Relaxed surfaces of Ta4Nb3V (P4/mmm)

Miller indices refer to the conventional cell with roughly a = 6.5 Å, c = 3.3 Å. A slab's termination, or an adsorbate's site, needn't be the most stable one. Unless it was free, the lattice is the bulk crystal's, which may come from another functional.

A (110) slab (24 Nb, 32 Ta and 8 V atoms), relaxed in r2SCAN with the first 32 atoms held:
64
Lattice="9.2651 0 0 0 13.1116 0 0 0 21.8859" pbc="T T F"
Nb 2.345 1.64 6.301
Nb 6.92 1.64 6.301
Nb 2.345 4.916 6.301
Nb 6.92 4.916 6.301
Nb 2.345 8.196 6.301
Nb 6.92 8.196 6.301
Nb 2.345 11.471 6.301
Nb 6.92 11.471 6.301
Ta 0 0 6.37
Ta 4.633 0 6.443
Ta 0 3.278 6.371
Ta 4.633 3.278 6.434
Ta 0 6.556 6.37
Ta 4.633 6.556 6.443
Ta 0 9.834 6.371
Ta 4.633 9.834 6.434
Ta 2.353 0 8.553
Ta 6.912 0 8.553
Nb 0 1.639 8.553
V 4.633 1.635 8.553
Ta 2.349 3.278 8.553
Ta 6.916 3.278 8.553
Nb 0 4.917 8.553
V 4.633 4.921 8.553
Ta 2.353 6.556 8.553
Ta 6.912 6.556 8.553
Nb 0 8.195 8.553
V 4.633 8.191 8.553
Ta 2.349 9.834 8.553
Ta 6.916 9.834 8.553
Nb 0 11.473 8.553
V 4.633 11.476 8.553
Ta 4.633 0 10.842
Ta 4.633 3.278 10.845
Ta 4.633 6.556 10.842
Ta 4.633 9.834 10.845
Ta 0 0 10.901
Nb 2.344 1.638 10.869
Nb 6.922 1.638 10.869
Ta 0 3.278 10.931
Nb 2.344 4.918 10.869
Nb 6.922 4.918 10.869
Ta 0 6.556 10.901
Nb 2.344 8.194 10.869
Nb 6.922 8.194 10.869
Ta 0 9.834 10.931
Nb 2.344 11.473 10.869
Nb 6.922 11.473 10.869
Ta 2.382 3.278 13.036
Ta 6.883 3.278 13.036
Ta 2.382 9.834 13.036
Ta 6.883 9.834 13.036
Ta 2.37 0 13.057
Ta 6.895 0 13.057
V 0 1.61 13.083
V 0 4.946 13.083
Ta 2.37 6.556 13.057
Ta 6.895 6.556 13.057
V 0 8.166 13.083
V 0 11.502 13.083
Nb 4.633 1.636 13.174
Nb 4.633 4.92 13.174
Nb 4.633 8.191 13.174
Nb 4.633 11.476 13.174

A (110) slab (24 Nb, 32 Ta and 8 V atoms), relaxed in r2SCAN with the first 32 atoms held:
64
Lattice="9.2651 0 0 0 13.1116 0 0 0 21.8859" pbc="T T F"
Nb 4.633 1.636 6.226
Nb 4.633 4.92 6.226
Nb 4.633 8.191 6.226
Nb 4.633 11.476 6.226
Ta 2.362 0 6.331
Ta 6.903 0 6.331
V 0 1.616 6.304
Ta 2.384 3.278 6.349
Ta 6.881 3.278 6.349
V 0 4.939 6.304
Ta 2.362 6.556 6.331
Ta 6.903 6.556 6.331
V 0 8.172 6.304
Ta 2.384 9.834 6.349
Ta 6.881 9.834 6.349
V 0 11.495 6.304
Ta 0 0 8.479
Nb 2.316 1.637 8.516
Nb 6.949 1.637 8.516
Ta 0 3.278 8.483
Ta 4.633 3.278 8.549
Nb 2.316 4.918 8.516
Nb 6.949 4.918 8.516
Ta 0 6.556 8.479
Nb 2.316 8.193 8.516
Nb 6.949 8.193 8.516
Ta 0 9.834 8.483
Ta 4.633 9.834 8.549
Nb 2.316 11.474 8.516
Nb 6.949 11.474 8.516
Ta 4.633 0 8.553
Ta 4.633 6.556 8.553
Ta 2.367 0 10.838
Ta 6.898 0 10.838
Nb 0 1.641 10.835
V 4.633 1.643 10.843
Ta 2.372 3.278 10.837
Ta 6.893 3.278 10.837
Nb 0 4.915 10.835
V 4.633 4.913 10.843
Ta 2.367 6.556 10.838
Ta 6.898 6.556 10.838
Nb 0 8.196 10.835
V 4.633 8.199 10.843
Ta 2.372 9.834 10.837
Ta 6.893 9.834 10.837
Nb 0 11.471 10.835
V 4.633 11.468 10.843
Ta 0 0 13.012
Ta 4.633 0 12.952
Ta 0 3.278 13.014
Ta 4.633 3.278 12.967
Ta 0 6.556 13.012
Ta 4.633 6.556 12.952
Ta 0 9.834 13.014
Ta 4.633 9.834 12.967
Nb 2.343 1.641 13.088
Nb 6.922 1.641 13.088
Nb 2.343 4.915 13.088
Nb 6.922 4.915 13.088
Nb 2.343 8.196 13.088
Nb 6.922 8.196 13.088
Nb 2.343 11.471 13.088
Nb 6.922 11.471 13.088

A (110) slab with OH added as an adsorbate (1 H, 24 Nb, 1 O, 32 Ta and 8 V atoms, net moment 0.7 μB), relaxed in r2SCAN with the first 32 atoms held:
66
Lattice="9.2651 0 0 0 13.1116 0 0 0 21.8859" pbc="T T F"
Nb 2.345 1.64 6.301
Nb 6.92 1.64 6.301
Nb 2.345 4.916 6.301
Nb 6.92 4.916 6.301
Nb 2.345 8.196 6.301
Nb 6.92 8.196 6.301
Nb 2.345 11.471 6.301
Nb 6.92 11.471 6.301
Ta 0 0 6.37
Ta 4.633 0 6.443
Ta 0 3.278 6.371
Ta 4.633 3.278 6.434
Ta 0 6.556 6.37
Ta 4.633 6.556 6.443
Ta 0 9.834 6.371
Ta 4.633 9.834 6.434
Ta 2.353 0 8.553
Ta 6.912 0 8.553
Nb 0 1.639 8.553
V 4.633 1.635 8.553
Ta 2.349 3.278 8.553
Ta 6.916 3.278 8.553
Nb 0 4.917 8.553
V 4.633 4.921 8.553
Ta 2.353 6.556 8.553
Ta 6.912 6.556 8.553
Nb 0 8.195 8.553
V 4.633 8.191 8.553
Ta 2.349 9.834 8.553
Ta 6.916 9.834 8.553
Nb 0 11.473 8.553
V 4.633 11.476 8.553
Ta 4.629 3.275 10.833
Ta 4.63 6.558 10.831
Ta 4.631 9.837 10.836
Nb 6.925 11.474 10.85
Ta 4.63 13.108 10.834
Ta 9.259 0.002 10.905
Nb 2.344 1.638 10.853
Nb 6.92 1.638 10.861
Ta 0.002 3.278 10.918
Nb 2.346 4.916 10.869
Nb 6.921 4.916 10.863
Ta 0.001 6.555 10.894
Nb 2.343 8.193 10.855
Nb 6.922 8.195 10.865
Ta 9.263 9.832 10.926
Nb 2.334 11.474 10.885
Ta 2.386 3.245 13.029
Ta 6.887 3.281 13.034
Ta 6.91 9.841 13.032
Ta 6.922 0.001 13.055
V 9.248 1.622 13.064
V 0.001 4.945 13.072
Ta 6.896 6.542 13.051
Ta 2.372 6.585 13.05
V 0.004 8.16 13.056
Ta 2.363 9.842 13.103
Nb 4.691 11.469 13.144
V 9.167 11.504 13.099
Ta 2.358 13.104 13.106
Nb 4.628 1.629 13.175
Nb 4.622 4.921 13.164
Nb 4.632 8.198 13.177
O 1.546 11.455 14.375
H 1.501 11.468 15.337

A (110) slab with OH added as an adsorbate (1 H, 24 Nb, 1 O, 32 Ta and 8 V atoms), relaxed in r2SCAN with the first 32 atoms held:
66
Lattice="9.2651 0 0 0 13.1116 0 0 0 21.8859" pbc="T T F"
Nb 4.633 1.636 6.226
Nb 4.633 4.92 6.226
Nb 4.633 8.191 6.226
Nb 4.633 11.476 6.226
Ta 2.362 0 6.331
Ta 6.903 0 6.331
V 0 1.616 6.304
Ta 2.384 3.278 6.349
Ta 6.881 3.278 6.349
V 0 4.939 6.304
Ta 2.362 6.556 6.331
Ta 6.903 6.556 6.331
V 0 8.172 6.304
Ta 2.384 9.834 6.349
Ta 6.881 9.834 6.349
V 0 11.495 6.304
Ta 0 0 8.479
Nb 2.316 1.637 8.516
Nb 6.949 1.637 8.516
Ta 0 3.278 8.483
Ta 4.633 3.278 8.549
Nb 2.316 4.918 8.516
Nb 6.949 4.918 8.516
Ta 0 6.556 8.479
Nb 2.316 8.193 8.516
Nb 6.949 8.193 8.516
Ta 0 9.834 8.483
Ta 4.633 9.834 8.549
Nb 2.316 11.474 8.516
Nb 6.949 11.474 8.516
Ta 4.633 0 8.553
Ta 4.633 6.556 8.553
Ta 2.366 -0.001 10.828
Ta 6.9 -0.001 10.828
V 4.631 1.646 10.827
Nb 9.264 1.638 10.823
Ta 2.368 3.278 10.826
Ta 6.899 3.278 10.826
Nb 0.001 4.907 10.807
V 4.636 4.916 10.842
Ta 2.373 6.552 10.837
Ta 6.902 6.554 10.839
V 4.634 8.198 10.849
Ta 2.376 9.837 10.83
Ta 6.898 9.834 10.832
Nb 0 11.483 10.808
V 4.636 11.463 10.841
Nb 0.002 8.195 10.866
Ta 4.633 0.009 12.926
Ta 4.634 3.267 12.951
Ta 9.26 3.289 13
Ta 4.64 6.548 12.972
Ta 4.64 9.844 12.991
Ta 9.26 13.104 13.004
Nb 2.33 1.641 13.086
Nb 6.942 1.641 13.083
Nb 2.355 4.909 13.074
Nb 6.934 4.913 13.091
Ta 0.005 6.52 13.068
Nb 2.404 8.198 13.08
Nb 6.86 8.199 13.073
Ta 0.006 9.866 13.067
Nb 2.351 11.474 13.07
Nb 6.936 11.47 13.087
O 0.418 8.192 14.396
H 0.42 8.195 15.36

A (110) slab with OH added as an adsorbate (1 H, 24 Nb, 1 O, 32 Ta and 8 V atoms), relaxed in r2SCAN with the first 32 atoms held:
66
Lattice="9.2651 0 0 0 13.1116 0 0 0 21.8859" pbc="T T F"
Nb 4.633 1.636 6.226
Nb 4.633 4.92 6.226
Nb 4.633 8.191 6.226
Nb 4.633 11.476 6.226
Ta 2.362 0 6.331
Ta 6.903 0 6.331
V 0 1.616 6.304
Ta 2.384 3.278 6.349
Ta 6.881 3.278 6.349
V 0 4.939 6.304
Ta 2.362 6.556 6.331
Ta 6.903 6.556 6.331
V 0 8.172 6.304
Ta 2.384 9.834 6.349
Ta 6.881 9.834 6.349
V 0 11.495 6.304
Ta 0 0 8.479
Nb 2.316 1.637 8.516
Nb 6.949 1.637 8.516
Ta 0 3.278 8.483
Ta 4.633 3.278 8.549
Nb 2.316 4.918 8.516
Nb 6.949 4.918 8.516
Ta 0 6.556 8.479
Nb 2.316 8.193 8.516
Nb 6.949 8.193 8.516
Ta 0 9.834 8.483
Ta 4.633 9.834 8.549
Nb 2.316 11.474 8.516
Nb 6.949 11.474 8.516
Ta 4.633 0 8.553
Ta 4.633 6.556 8.553
Ta 2.365 0 10.828
Ta 6.9 0 10.828
Nb 0 1.638 10.821
V 4.633 1.646 10.827
Ta 2.367 3.278 10.826
Ta 6.898 3.278 10.826
Nb 0 4.901 10.799
V 4.633 4.92 10.845
Ta 2.367 6.555 10.841
Ta 6.898 6.555 10.841
Ta 2.37 9.834 10.835
Ta 6.895 9.834 10.835
Nb 0 11.489 10.8
V 4.633 11.457 10.844
Nb 0 8.195 10.86
V 4.633 8.2 10.858
Ta 4.633 0.006 12.92
Ta 4.633 3.268 12.944
Ta 0 3.285 13.001
Ta 4.633 6.562 12.972
Ta 4.633 9.832 12.991
Ta 0 13.108 13.004
Nb 2.326 1.641 13.086
Nb 6.939 1.641 13.086
Nb 2.341 4.914 13.082
Nb 6.924 4.914 13.082
Ta 0 6.497 13.061
Nb 2.375 8.2 13.087
Nb 6.89 8.2 13.087
Ta 0 9.889 13.061
Nb 2.337 11.469 13.08
Nb 6.928 11.469 13.08
O 0 8.193 14.395
H 0 8.194 15.359
